Relaxed structures from a DFT study of Si substituting for Ni at the Σ3 (112)[1-10] symmetric tilt grain boundary in CsCl-type NiAl

They can include metastable forms and reference structures, such as a clean host or a free molecule. Learned potentials proposed many of the starting structures, and made any amorphous part.

A periodic cell (Al88Ni87Si), relaxed in r2SCAN with the first 24 atoms held:
176
Lattice="8.0999 4.9602 0 -8.0999 4.9602 0 0 0 25.9508" pbc="T T T"
Al -1.013 0.835 0
Ni -5.063 3.319 0
Ni -1.013 3.319 0
Ni 3.037 3.319 0
Al -5.063 5.794 0
Al -1.012 5.795 0
Al 3.037 5.795 0
Ni -1.012 8.279 0
Al -3.038 2.48 1.306
Al 1.012 2.48 1.306
Ni -7.088 4.926 1.26
Ni -3.038 4.926 1.26
Ni 1.012 4.926 1.26
Ni 5.063 4.926 1.26
Al -3.037 7.44 1.306
Al 1.012 7.44 1.306
Al -3.038 2.48 24.645
Al 1.012 2.48 24.645
Al -3.037 7.44 24.645
Al 1.012 7.44 24.645
Ni -7.088 4.926 24.691
Ni -3.038 4.926 24.691
Ni 1.012 4.926 24.691
Ni 5.063 4.926 24.691
Ni -1.013 1.65 2.354
Al -5.062 4.142 2.381
Al -1.013 4.141 2.38
Al 3.036 4.141 2.38
Ni -5.063 6.61 2.351
Ni -1.014 6.611 2.35
Ni 3.037 6.61 2.352
Al -1.012 9.103 2.382
Al 1.011 0.837 3.557
Ni -3.036 3.335 3.581
Ni 1.01 3.335 3.581
Ni 5.06 3.334 3.577
Al -3.038 5.798 3.557
Al 1.011 5.798 3.557
Al 5.062 5.798 3.558
Ni 1.015 8.293 3.578
Al -1.014 2.501 4.721
Al 3.036 2.504 4.719
Ni -5.059 4.989 4.725
Ni -1.014 4.984 4.725
Ni 3.033 4.989 4.726
Ni 7.087 4.982 4.739
Al -1.013 7.461 4.711
Al 3.038 7.464 4.72
Ni 1.014 1.693 5.879
Al -3.036 4.17 5.908
Al 1.008 4.17 5.908
Al 5.053 4.169 5.898
Ni -3.035 6.654 5.874
Ni 1.007 6.655 5.875
Ni 5.059 6.653 5.879
Al 1.021 9.129 5.897
Al -1.014 5.819 7.05
Ni -1.013 8.304 7.05
Al -1.014 0.863 7.058
Ni -5.054 3.327 7.08
Ni -1.013 3.324 7.076
Ni 3.028 3.327 7.08
Al -5.053 5.812 7.052
Al 3.027 5.812 7.053
Al -3.035 2.52 8.236
Al 1.008 2.52 8.236
Ni -7.083 5.006 8.215
Ni 5.056 5.005 8.216
Al -3.037 7.486 8.226
Al 1.01 7.487 8.227
Ni -3.021 5.002 8.254
Ni 0.993 5.002 8.253
Ni -1.014 1.703 9.4
Al -5.065 4.169 9.395
Al -1.014 4.179 9.416
Al 3.038 4.17 9.395
Ni -5.078 6.639 9.377
Ni 3.05 6.638 9.377
Ni -1.014 6.662 9.359
Al -1.013 9.156 9.38
Al 1.017 0.852 10.574
Ni -3.06 3.334 10.611
Ni 1.032 3.334 10.611
Ni 5.051 3.349 10.59
Al -3.062 5.83 10.552
Al 1.036 5.83 10.552
Al 5.057 5.812 10.574
Ni 1.023 8.309 10.591
Al -1.013 7.639 11.629
Al -1.013 2.51 11.664
Al 3.052 2.493 11.662
Ni -5.058 5.011 11.708
Ni 3.032 5.01 11.708
Ni 7.087 5.074 11.712
Al 3.021 7.453 11.662
Si -1.013 5.178 12.035
Ni -2.976 6.556 12.939
Ni 0.949 6.557 12.938
Ni 1.009 1.646 12.959
Al -3.147 4.073 13.022
Al 1.121 4.073 13.022
Al 5.057 4.123 12.971
Ni 5.064 6.606 12.959
Al 1.016 9.084 12.971
Ni 7.086 4.959 14.234
Al -1.014 2.437 14.284
Al 3.053 2.445 14.287
Ni -1.014 4.929 14.259
Ni -5.088 4.971 14.253
Ni 3.061 4.972 14.252
Al -1.014 7.418 14.274
Al 3.018 7.405 14.286
Ni 5.069 3.291 15.322
Ni 1.002 8.251 15.323
Al 1.002 0.801 15.364
Ni -3.042 3.281 15.352
Ni 1.013 3.281 15.352
Al -3.045 5.759 15.368
Al 1.018 5.759 15.368
Al 5.071 5.761 15.364
Al -5.071 4.109 16.543
Al 3.044 4.109 16.543
Ni -1.014 6.566 16.549
Al -1.014 9.066 16.54
Ni -1.014 1.609 16.566
Al -1.014 4.098 16.568
Ni -5.07 6.574 16.56
Ni 3.042 6.574 16.559
Al -3.039 2.456 17.714
Al 1.012 2.456 17.714
Ni -7.093 4.935 17.72
Ni -3.042 4.933 17.714
Ni 1.017 4.933 17.715
Ni 5.067 4.934 17.719
Al -3.036 7.417 17.7
Al 1.009 7.417 17.7
Al -1.014 0.802 18.895
Ni -5.067 3.273 18.862
Ni -1.013 3.27 18.875
Ni 3.041 3.274 18.861
Al -5.064 5.762 18.89
Al -1.013 5.762 18.887
Al 3.038 5.763 18.89
Ni -1.013 8.236 18.865
Al -3.04 4.127 20.044
Al 1.013 4.127 20.044
Al 5.062 4.126 20.044
Al 1.011 9.086 20.045
Ni 1.012 1.653 20.074
Ni -3.038 6.614 20.067
Ni 1.011 6.615 20.067
Ni 5.061 6.613 20.075
Al -1.014 2.473 21.233
Al 3.038 2.474 21.228
Ni -5.065 4.96 21.219
Ni -1.013 4.958 21.218
Ni 3.038 4.959 21.219
Ni 7.086 4.956 21.221
Al -1.013 7.433 21.227
Al 3.035 7.434 21.228
Al 1.012 0.819 22.394
Ni -3.04 3.316 22.37
Ni 1.014 3.315 22.37
Ni 5.062 3.316 22.37
Al -3.038 5.779 22.391
Al 1.012 5.779 22.391
Al 5.061 5.779 22.394
Ni 1.012 8.276 22.37
Ni -1.013 1.641 23.6
Al -5.063 4.132 23.569
Al -1.013 4.132 23.568
Al 3.037 4.132 23.569
Ni -5.062 6.602 23.599
Ni -1.012 6.601 23.598
Ni 3.036 6.602 23.599
Al -1.013 9.091 23.569

A periodic cell (Al88Ni87Si), relaxed in r2SCAN with the first 24 atoms held:
176
Lattice="8.0999 4.9602 0 -8.0999 4.9602 0 0 0 25.9508" pbc="T T T"
Al -1.013 0.835 0
Ni -5.063 3.319 0
Ni -1.013 3.319 0
Ni 3.037 3.319 0
Al -5.063 5.794 0
Al -1.012 5.795 0
Al 3.037 5.795 0
Ni -1.012 8.279 0
Al -3.038 2.48 1.306
Al 1.012 2.48 1.306
Ni -7.088 4.926 1.26
Ni -3.038 4.926 1.26
Ni 1.012 4.926 1.26
Ni 5.063 4.926 1.26
Al -3.037 7.44 1.306
Al 1.012 7.44 1.306
Al -3.038 2.48 24.645
Al 1.012 2.48 24.645
Al -3.037 7.44 24.645
Al 1.012 7.44 24.645
Ni -7.088 4.926 24.691
Ni -3.038 4.926 24.691
Ni 1.012 4.926 24.691
Ni 5.063 4.926 24.691
Ni -1.014 1.647 2.35
Ni 3.038 6.607 2.35
Al -5.064 4.137 2.378
Al -1.012 4.137 2.378
Al 3.037 4.138 2.381
Ni -5.064 6.607 2.35
Ni -1.013 6.607 2.35
Al -1.012 9.098 2.382
Al 1.009 0.834 3.557
Ni -3.038 3.323 3.572
Ni 1.011 3.331 3.58
Ni 5.062 3.323 3.579
Al -3.038 5.788 3.552
Al 1.013 5.794 3.557
Al 5.062 5.788 3.556
Ni 1.014 8.291 3.58
Al -1.014 2.491 4.717
Al 3.034 2.493 4.718
Ni -5.066 4.978 4.719
Ni -1.01 4.978 4.72
Ni 3.036 4.977 4.728
Ni 7.088 4.976 4.729
Al -1.011 7.453 4.718
Al 3.038 7.451 4.717
Ni 1.009 1.685 5.878
Al -3.039 4.141 5.88
Al 5.062 4.146 5.897
Al 1.01 4.157 5.906
Ni -3.039 6.631 5.866
Ni 1.014 6.646 5.878
Ni 5.061 6.625 5.88
Al 1.014 9.117 5.906
Al -5.068 5.797 7.05
Al -1.009 5.797 7.05
Al -1.007 0.834 7.057
Ni -5.061 3.306 7.075
Ni -1.015 3.307 7.075
Ni 3.031 3.308 7.078
Al 3.03 5.795 7.057
Ni -1.008 8.269 7.077
Al -3.039 2.487 8.231
Al 1.009 2.497 8.242
Ni -7.078 4.98 8.243
Ni -3.038 4.954 8.165
Ni 1.001 4.979 8.243
Ni 5.062 4.975 8.211
Al -3.039 7.456 8.215
Al 1.014 7.457 8.242
Ni -1.013 1.653 9.393
Al -5.056 4.147 9.399
Al -1.022 4.147 9.4
Al 3.029 4.154 9.393
Ni -5.066 6.618 9.393
Ni -1.012 6.618 9.393
Ni 3.035 6.613 9.393
Al -1.005 9.115 9.393
Al -3.039 5.779 10.444
Al 1.022 0.833 10.599
Ni -3.038 3.301 10.588
Ni 0.988 3.335 10.606
Ni 5.062 3.345 10.558
Al 1.001 5.793 10.6
Al 5.062 5.787 10.57
Ni 1.035 8.296 10.606
Al 2.994 2.533 11.643
Al -0.97 7.494 11.643
Al -1.013 2.481 11.665
Ni 3.045 4.986 11.714
Ni 7.08 4.987 11.714
Ni -4.971 5.051 11.72
Ni -1.106 5.051 11.721
Al 3.035 7.441 11.665
Ni 1.012 1.671 12.974
Al -3.038 3.92 12.976
Al 5.062 4.092 12.974
Al 0.961 4.158 12.976
Si -3.037 6.376 12.977
Ni 5.061 6.525 12.974
Ni 1.011 6.63 12.974
Al 1.063 9.118 12.975
Ni -4.971 5.049 14.229
Ni -1.106 5.049 14.23
Ni 3.044 4.983 14.234
Ni 7.08 4.985 14.235
Al -1.013 2.48 14.287
Al 2.992 2.531 14.308
Al 3.035 7.439 14.286
Al -0.97 7.492 14.308
Ni 0.987 3.334 15.344
Ni 1.035 8.294 15.344
Al 1.021 0.832 15.35
Ni -3.04 3.299 15.363
Ni 5.06 3.342 15.391
Al 1.001 5.792 15.351
Al 5.061 5.785 15.38
Al -3.039 5.776 15.508
Ni -1.014 1.652 16.558
Al -5.056 4.146 16.551
Al -1.022 4.146 16.551
Al 3.028 4.154 16.557
Ni -5.067 6.616 16.559
Ni -1.012 6.617 16.558
Ni 3.035 6.612 16.558
Al -1.006 9.114 16.556
Al -3.039 2.486 17.72
Al 1.008 2.497 17.709
Ni -7.078 4.978 17.707
Ni 1.002 4.979 17.708
Ni 5.061 4.974 17.739
Al -3.039 7.455 17.735
Al 1.014 7.456 17.708
Ni -3.039 4.952 17.786
Al -1.007 0.833 18.893
Ni -5.062 3.306 18.876
Ni -1.016 3.305 18.875
Ni 3.031 3.308 18.873
Al -5.068 5.796 18.901
Al -1.009 5.796 18.9
Al 3.029 5.794 18.893
Ni -1.008 8.267 18.872
Al 1.009 4.156 20.044
Al 1.013 9.116 20.044
Ni 1.009 1.684 20.072
Al -3.039 4.14 20.071
Al 5.062 4.144 20.053
Ni -3.038 6.629 20.084
Ni 1.014 6.645 20.072
Ni 5.061 6.623 20.07
Al -1.014 2.49 21.233
Al 3.035 2.491 21.233
Ni -5.067 4.976 21.231
Ni -1.011 4.976 21.231
Ni 3.035 4.976 21.221
Ni 7.087 4.976 21.222
Al 3.037 7.45 21.234
Al -1.011 7.452 21.233
Al 1.01 0.833 22.394
Ni -3.038 3.321 22.379
Ni 1.01 3.329 22.37
Ni 5.062 3.322 22.371
Al -3.039 5.787 22.399
Al 1.014 5.793 22.394
Al 5.061 5.787 22.395
Ni 1.012 8.29 22.37
Ni -1.014 1.646 23.601
Al -5.064 4.137 23.573
Al -1.013 4.137 23.573
Al 3.037 4.137 23.569
Ni -5.063 6.607 23.601
Ni -1.012 6.607 23.6
Ni 3.038 6.606 23.601
Al -1.013 9.097 23.569

A periodic cell (Al88Ni87Si), relaxed in r2SCAN with the first 24 atoms held:
176
Lattice="8.0999 4.9602 0 -8.0999 4.9602 0 0 0 25.9508" pbc="T T T"
Al -1.013 0.835 0
Ni -5.063 3.319 0
Ni -1.013 3.319 0
Ni 3.037 3.319 0
Al -5.063 5.794 0
Al -1.012 5.795 0
Al 3.037 5.795 0
Ni -1.012 8.279 0
Al -3.038 2.48 1.306
Al 1.012 2.48 1.306
Ni -7.088 4.926 1.26
Ni -3.038 4.926 1.26
Ni 1.012 4.926 1.26
Ni 5.063 4.926 1.26
Al -3.037 7.44 1.306
Al 1.012 7.44 1.306
Al -3.038 2.48 24.645
Al 1.012 2.48 24.645
Al -3.037 7.44 24.645
Al 1.012 7.44 24.645
Ni -7.088 4.926 24.691
Ni -3.038 4.926 24.691
Ni 1.012 4.926 24.691
Ni 5.063 4.926 24.691
Ni -1.013 1.639 2.349
Ni 3.036 6.6 2.35
Al -5.063 4.127 2.382
Al -1.013 4.126 2.382
Al 3.037 4.129 2.382
Ni -5.062 6.599 2.35
Ni -1.014 6.598 2.351
Al -1.013 9.089 2.382
Al 1.012 0.812 3.558
Ni -3.038 3.303 3.591
Ni 1.013 3.309 3.581
Ni 5.062 3.306 3.579
Al -3.039 5.77 3.558
Al 1.011 5.772 3.558
Al 5.061 5.771 3.558
Ni 1.011 8.269 3.581
Al -1.011 2.463 4.723
Al 3.037 2.464 4.724
Ni -5.063 4.946 4.729
Ni -1.016 4.947 4.73
Ni 3.034 4.945 4.731
Ni 7.087 4.945 4.731
Al -1.015 7.425 4.724
Al 3.034 7.423 4.724
Ni 1.018 1.639 5.879
Al -3.04 4.118 5.915
Al 1.012 4.109 5.905
Al 5.06 4.111 5.901
Ni -3.04 6.6 5.873
Ni 1.003 6.599 5.879
Ni 5.06 6.599 5.886
Al 1.009 9.069 5.905
Al -1.009 0.789 7.052
Ni -5.064 3.261 7.09
Ni -1.015 3.262 7.089
Ni 3.042 3.256 7.107
Al -5.062 5.744 7.056
Al -1.019 5.744 7.056
Al 3.029 5.749 7.052
Ni -1.021 8.216 7.106
Al 1 2.425 8.243
Al -3.04 2.46 8.243
Ni -7.077 4.907 8.229
Ni 0.997 4.906 8.23
Ni 5.06 4.95 8.199
Al 1.02 7.385 8.244
Ni -3.04 4.942 8.259
Al -3.04 7.403 8.264
Ni -1.017 1.572 9.388
Al -5.068 4.063 9.41
Al -1.012 4.063 9.41
Al 3.007 4.073 9.383
Ni -5.111 6.511 9.384
Ni -0.971 6.512 9.385
Ni 3.037 6.531 9.388
Al -0.985 9.034 9.383
Al 0.969 0.736 10.608
Ni 1.003 3.235 10.627
Al -3.04 5.72 10.589
Al 1.053 5.697 10.608
Al 5.061 5.858 10.562
Ni 1.018 8.193 10.628
Ni -3.039 3.295 10.66
Si 5.061 3.354 10.857
Al 2.925 2.318 11.712
Al -1.011 2.38 11.69
Ni 3.16 4.821 11.693
Ni 6.964 4.819 11.693
Ni -5.072 4.889 11.69
Ni -1.004 4.889 11.689
Al -0.904 7.278 11.714
Al 3.033 7.34 11.69
Ni -3.041 6.685 12.925
Ni 0.978 1.641 13.023
Al 1.022 4.13 12.978
Al -3.039 4.167 12.99
Ni 1.043 6.601 13.023
Ni 5.06 6.639 12.993
Al 1.001 9.091 12.978
Al 5.061 4.222 13.201
Ni -5.067 5.098 14.222
Ni -1.011 5.098 14.221
Ni 3.013 5.096 14.249
Ni 7.109 5.098 14.248
Al -1.02 2.583 14.298
Al 3.04 2.581 14.307
Al -1.018 7.542 14.308
Al 3.04 7.542 14.298
Ni -3.04 3.402 15.348
Ni 1.012 3.389 15.35
Ni 1.009 8.349 15.349
Al 1.021 0.896 15.39
Ni 5.06 3.375 15.427
Al -3.039 5.859 15.36
Al 1.001 5.856 15.39
Al 5.061 5.875 15.406
Al -5.064 4.211 16.545
Al -1.015 4.211 16.545
Ni -1.005 1.714 16.57
Al 3.03 4.213 16.564
Ni -5.055 6.67 16.569
Ni -1.023 6.67 16.57
Ni 3.027 6.674 16.57
Al -1.007 9.174 16.563
Al -3.039 2.542 17.715
Al 1.015 2.544 17.717
Ni -7.082 5.023 17.735
Ni -3.039 5.017 17.724
Ni 1.005 5.023 17.735
Ni 5.062 5.019 17.743
Al -3.039 7.495 17.742
Al 1.007 7.505 17.717
Al -1.011 0.876 18.9
Ni -5.064 3.349 18.868
Ni -1.013 3.349 18.868
Ni 3.033 3.348 18.882
Al -5.061 5.834 18.901
Al -1.017 5.834 18.9
Al 3.034 5.836 18.9
Ni -1.01 8.308 18.881
Al -3.039 4.182 20.049
Ni 1.013 1.713 20.078
Al 1.009 4.185 20.053
Al 5.062 4.182 20.058
Ni -3.039 6.666 20.087
Ni 1.009 6.673 20.078
Ni 5.061 6.669 20.073
Al 1.014 9.145 20.053
Al -1.014 2.516 21.231
Al 3.036 2.516 21.237
Ni -5.062 5.001 21.227
Ni -1.016 5.001 21.226
Ni 3.035 5.002 21.227
Ni 7.088 5.001 21.227
Al -1.013 7.476 21.237
Al 3.037 7.477 21.231
Al 1.013 0.846 22.395
Ni -3.038 3.34 22.372
Ni 1.011 3.343 22.372
Ni 5.062 3.342 22.376
Al -3.038 5.804 22.398
Al 1.011 5.806 22.395
Al 5.062 5.806 22.394
Ni 1.013 8.303 22.372
Ni -1.013 1.654 23.598
Al -5.063 4.146 23.571
Al -1.014 4.145 23.571
Al 3.036 4.146 23.572
Ni -5.063 6.615 23.6
Ni -1.013 6.614 23.599
Ni 3.037 6.615 23.598
Al -1.013 9.106 23.571

A periodic cell (Al88Ni87Si), relaxed in r2SCAN with the first 24 atoms held:
176
Lattice="8.0999 4.9602 0 -8.0999 4.9602 0 0 0 25.9508" pbc="T T T"
Al -1.013 0.835 0
Ni -5.063 3.319 0
Ni -1.013 3.319 0
Ni 3.037 3.319 0
Al -5.063 5.794 0
Al -1.012 5.795 0
Al 3.037 5.795 0
Ni -1.012 8.279 0
Al -3.038 2.48 1.306
Al 1.012 2.48 1.306
Ni -7.088 4.926 1.26
Ni -3.038 4.926 1.26
Ni 1.012 4.926 1.26
Ni 5.063 4.926 1.26
Al -3.037 7.44 1.306
Al 1.012 7.44 1.306
Al -3.038 2.48 24.645
Al 1.012 2.48 24.645
Al -3.037 7.44 24.645
Al 1.012 7.44 24.645
Ni -7.088 4.926 24.691
Ni -3.038 4.926 24.691
Ni 1.012 4.926 24.691
Ni 5.063 4.926 24.691
Ni -1.014 6.598 2.347
Ni -1.014 1.635 2.361
Al -5.062 4.14 2.385
Al -1.013 4.127 2.365
Al 3.037 4.14 2.385
Ni -5.064 6.61 2.353
Ni 3.038 6.61 2.354
Al -1.013 9.093 2.378
Al 1.017 0.831 3.561
Ni -3.036 3.328 3.58
Ni 1.01 3.329 3.58
Ni 5.058 3.326 3.582
Al -3.044 5.792 3.556
Al 1.016 5.792 3.556
Al 5.056 5.791 3.562
Ni 1.015 8.287 3.582
Al -1.014 2.485 4.72
Al 3.033 2.493 4.724
Ni -5.055 4.981 4.743
Ni -1.015 4.957 4.676
Ni 3.027 4.98 4.743
Ni 7.086 4.972 4.725
Al -1.014 7.452 4.7
Al 3.039 7.454 4.724
Ni 1.01 1.681 5.889
Al -3.036 4.153 5.912
Al 1.007 4.153 5.912
Al 5.054 4.158 5.901
Ni -3.037 6.647 5.882
Ni 1.007 6.647 5.881
Ni 5.06 6.642 5.889
Al 1.018 9.118 5.901
Al -1.014 5.766 6.949
Al -1.014 0.823 7.054
Ni -5.044 3.316 7.081
Ni -1.014 3.292 7.078
Ni 3.015 3.316 7.08
Al -5.054 5.79 7.073
Al 3.025 5.791 7.073
Ni -1.014 8.261 7.05
Al -3.044 2.481 8.247
Al 1.016 2.48 8.247
Ni -7.092 4.951 8.243
Ni 5.064 4.951 8.242
Al -3.087 7.476 8.223
Al 1.06 7.475 8.223
Ni -2.959 5.007 8.284
Ni 0.93 5.006 8.284
Ni -1.014 1.58 9.393
Al -1.014 3.967 9.411
Al -5.052 4.149 9.415
Al 3.026 4.149 9.415
Si -1.014 6.465 9.398
Ni -5.065 6.616 9.403
Ni 3.038 6.615 9.403
Al -1.014 9.089 9.407
Al 1.013 0.827 10.595
Ni -3.041 3.314 10.632
Ni 1.016 3.315 10.632
Ni 5.051 3.32 10.644
Al 5.061 5.787 10.595
Ni 1.025 8.281 10.644
Al -3.13 5.771 10.658
Al 1.102 5.772 10.657
Ni -1.013 5.024 11.62
Al -1.013 2.466 11.687
Al 3.026 2.487 11.689
Ni -5.104 4.985 11.746
Ni 3.077 4.986 11.746
Ni 7.087 4.973 11.7
Al 3.048 7.448 11.689
Al -1.013 7.47 11.738
Ni 1.006 1.653 12.98
Al -3.028 4.136 12.985
Al 1.001 4.136 12.985
Al 5.068 4.138 13
Ni -3.039 6.617 12.988
Ni 1.011 6.617 12.987
Ni 5.066 6.613 12.98
Al 1.006 9.099 13
Ni -5.058 5.016 14.25
Ni -1.014 5.015 14.217
Ni 3.03 5.016 14.25
Ni 7.086 5.01 14.244
Al -1.014 2.498 14.294
Al 3.033 2.501 14.296
Al -1.014 7.457 14.326
Al 3.038 7.461 14.296
Ni -3.036 3.33 15.339
Ni 1.008 3.331 15.338
Ni 5.057 3.329 15.346
Ni 1.014 8.29 15.346
Al 1.012 0.84 15.37
Al -3.034 5.798 15.37
Al 1.007 5.799 15.37
Al 5.06 5.799 15.37
Al -5.061 4.15 16.547
Al -1.013 4.15 16.538
Al 3.034 4.15 16.547
Ni -1.014 1.652 16.565
Ni -5.061 6.613 16.566
Ni -1.013 6.608 16.581
Ni 3.034 6.613 16.566
Al -1.013 9.111 16.551
Al -3.038 2.489 17.708
Al 1.011 2.49 17.708
Ni -7.087 4.968 17.722
Ni -3.034 4.966 17.719
Ni 1.008 4.966 17.72
Ni 5.06 4.967 17.721
Al -3.039 7.45 17.713
Al 1.012 7.45 17.712
Al -1.014 0.831 18.893
Ni -5.061 3.302 18.864
Ni -1.013 3.303 18.863
Ni 3.035 3.303 18.865
Al -5.062 5.791 18.894
Al -1.013 5.789 18.899
Al 3.036 5.791 18.894
Ni -1.013 8.263 18.87
Al -3.038 4.149 20.046
Al 1.011 4.149 20.046
Al 5.06 4.15 20.046
Al 1.013 9.11 20.046
Ni 1.011 1.677 20.073
Ni -3.039 6.638 20.076
Ni 1.012 6.637 20.076
Ni 5.061 6.638 20.074
Al -1.014 2.49 21.229
Al 3.036 2.491 21.23
Ni -5.063 4.976 21.221
Ni -1.014 4.974 21.223
Ni 3.035 4.975 21.221
Ni 7.086 4.974 21.219
Al -1.013 7.451 21.232
Al 3.037 7.451 21.229
Al 1.012 0.83 22.393
Ni -3.038 3.327 22.371
Ni 1.012 3.326 22.371
Ni 5.062 3.327 22.371
Al -3.038 5.79 22.394
Al 1.012 5.79 22.394
Al 5.062 5.79 22.393
Ni 1.013 8.287 22.371
Ni -1.013 1.647 23.599
Al -5.063 4.138 23.569
Al -1.013 4.138 23.569
Al 3.037 4.138 23.57
Ni -5.063 6.608 23.599
Ni -1.013 6.607 23.6
Ni 3.037 6.608 23.598
Al -1.013 9.098 23.568

A slab (Al88Ni87Si), relaxed in r2SCAN with the first 24 atoms held:
176
Lattice="8.0999 4.9602 0 -8.0999 4.9602 0 0 0 37.57" pbc="T T F"
Al -3.037 2.486 18.064
Al 1.013 2.486 18.064
Ni -7.087 4.933 18.107
Ni -3.037 4.933 18.107
Ni 1.013 4.933 18.107
Ni 5.063 4.933 18.107
Al -3.037 7.446 18.064
Al 1.013 7.446 18.064
Al -1.012 0.849 19.371
Ni -5.062 3.335 19.375
Ni -1.012 3.335 19.375
Ni 3.038 3.335 19.375
Al -5.062 5.809 19.371
Al -1.012 5.809 19.371
Al 3.038 5.809 19.371
Ni -1.012 8.295 19.375
Ni -7.087 4.955 20.629
Ni -3.037 4.955 20.629
Ni 1.013 4.955 20.629
Ni 5.063 4.955 20.629
Al -3.037 2.508 20.678
Al 1.013 2.507 20.678
Al -3.037 7.468 20.678
Al 1.013 7.468 20.678
Si -1.01 5.948 5.534
Al -3.009 4.103 6.448
Al 0.987 4.104 6.448
Al 5.099 4.084 6.471
Al 0.98 9.044 6.472
Ni 1.005 1.57 6.633
Ni -2.95 6.526 6.563
Ni 0.928 6.527 6.563
Ni 5.073 6.53 6.633
Al -1.01 2.476 7.502
Al 3.049 2.468 7.462
Al 3.03 7.428 7.463
Ni -5.055 4.971 7.583
Ni 3.034 4.97 7.583
Ni 7.088 4.99 7.634
Al -1.01 7.479 7.631
Ni -1.011 4.953 7.71
Al 1.026 0.808 8.827
Ni -3.042 3.295 8.774
Ni 1.023 3.294 8.773
Ni 5.041 3.295 8.792
Al -3.046 5.777 8.817
Al 1.026 5.777 8.817
Al 5.053 5.768 8.827
Ni 1.04 8.255 8.792
Ni -1.009 1.66 9.934
Al -5.053 4.148 9.923
Al 3.033 4.149 9.923
Ni -5.062 6.646 9.938
Ni 3.043 6.645 9.939
Al -1.01 9.094 9.946
Al -1.01 4.122 9.968
Ni -1.01 6.617 9.994
Al -3.035 2.472 11.122
Al 1.015 2.472 11.122
Ni -7.079 4.945 11.142
Ni -3.041 4.945 11.142
Ni 1.022 4.945 11.142
Ni 5.059 4.945 11.142
Al -3.038 7.434 11.13
Al 1.018 7.434 11.13
Al -1.01 0.82 12.286
Ni -5.056 3.307 12.27
Ni -1.01 3.288 12.277
Ni 3.036 3.307 12.27
Al -5.061 5.792 12.287
Al -1.01 5.778 12.309
Al 3.041 5.792 12.287
Ni -1.01 8.251 12.282
Ni 1.013 1.663 13.473
Al -3.034 4.137 13.464
Al 1.013 4.138 13.464
Al 5.062 4.137 13.463
Ni -3.04 6.624 13.482
Ni 1.019 6.625 13.482
Ni 5.066 6.623 13.473
Al 1.018 9.097 13.463
Al -1.01 2.479 14.644
Al 3.037 2.487 14.64
Ni -5.059 4.972 14.623
Ni -1.01 4.965 14.635
Ni 3.039 4.972 14.624
Ni 7.09 4.959 14.618
Al -1.01 7.44 14.645
Al 3.043 7.447 14.64
Al 1.012 0.829 15.803
Ni -3.034 3.325 15.79
Ni 1.014 3.325 15.79
Ni 5.062 3.326 15.789
Al -3.037 5.79 15.807
Al 1.015 5.79 15.807
Al 5.066 5.789 15.803
Ni 1.017 8.286 15.789
Ni -1.012 1.651 17.02
Al -5.061 4.143 16.983
Al -1.011 4.14 16.986
Al 3.039 4.143 16.983
Ni -5.063 6.613 17.015
Ni -1.012 6.611 17.017
Ni 3.039 6.613 17.016
Al -1.012 9.102 16.982
Ni -1.012 1.669 21.731
Ni -5.06 6.625 21.722
Ni -1.012 6.629 21.723
Ni 3.036 6.625 21.722
Al -5.061 4.157 21.757
Al -1.012 4.159 21.762
Al 3.037 4.157 21.757
Al -1.012 9.12 21.756
Al 1.015 0.847 22.931
Al -3.034 5.807 22.935
Al 1.01 5.806 22.935
Al 5.061 5.807 22.931
Ni -3.036 3.344 22.963
Ni 1.012 3.344 22.962
Ni 5.064 3.344 22.953
Ni 1.012 8.304 22.953
Al -1.012 2.507 24.105
Al 3.043 2.495 24.085
Ni -5.058 4.98 24.107
Ni -1.012 4.99 24.12
Ni 3.034 4.98 24.107
Ni 7.088 4.992 24.103
Al -1.012 7.462 24.091
Al 3.033 7.455 24.085
Ni 1.021 1.685 25.263
Al -3.033 4.163 25.298
Al 1.009 4.163 25.298
Al 5.065 4.162 25.28
Ni -3.031 6.641 25.275
Ni 1.006 6.64 25.275
Ni 5.054 6.645 25.262
Al 1.011 9.122 25.28
Al -1.013 0.852 26.425
Ni -5.07 3.293 26.42
Ni 3.045 3.293 26.42
Al -5.053 5.79 26.433
Al 3.028 5.79 26.432
Ni -1.013 8.275 26.434
Ni -1.012 3.328 26.473
Al -1.013 5.806 26.46
Al -3.041 2.506 27.621
Al 1.016 2.506 27.621
Ni -7.088 5.002 27.608
Ni 5.064 5.002 27.608
Al -3.029 7.469 27.634
Al 1.003 7.469 27.634
Ni -3.025 5.003 27.657
Ni 1.001 5.004 27.657
Al -5.079 4.121 28.718
Al 3.052 4.122 28.718
Ni -5.054 6.601 28.75
Ni 3.028 6.601 28.749
Al -1.013 9.129 28.722
Ni -1.013 1.684 28.751
Ni -1.013 6.635 28.818
Al -1.013 4.174 28.851
Ni -3.068 3.304 29.928
Ni 1.04 3.304 29.929
Ni 5.062 3.318 29.984
Ni 1.01 8.278 29.984
Al 1.034 0.825 30.054
Al -3.003 5.766 30.065
Al 0.977 5.766 30.065
Al 5.039 5.786 30.054
Ni -5.03 4.871 30.905
Ni 3.003 4.87 30.905
Ni 7.086 4.989 30.912
Al -1.014 2.504 31.01
Al -1.014 7.593 31.031
Al 3.046 2.435 31.068
Al 3.027 7.395 31.068
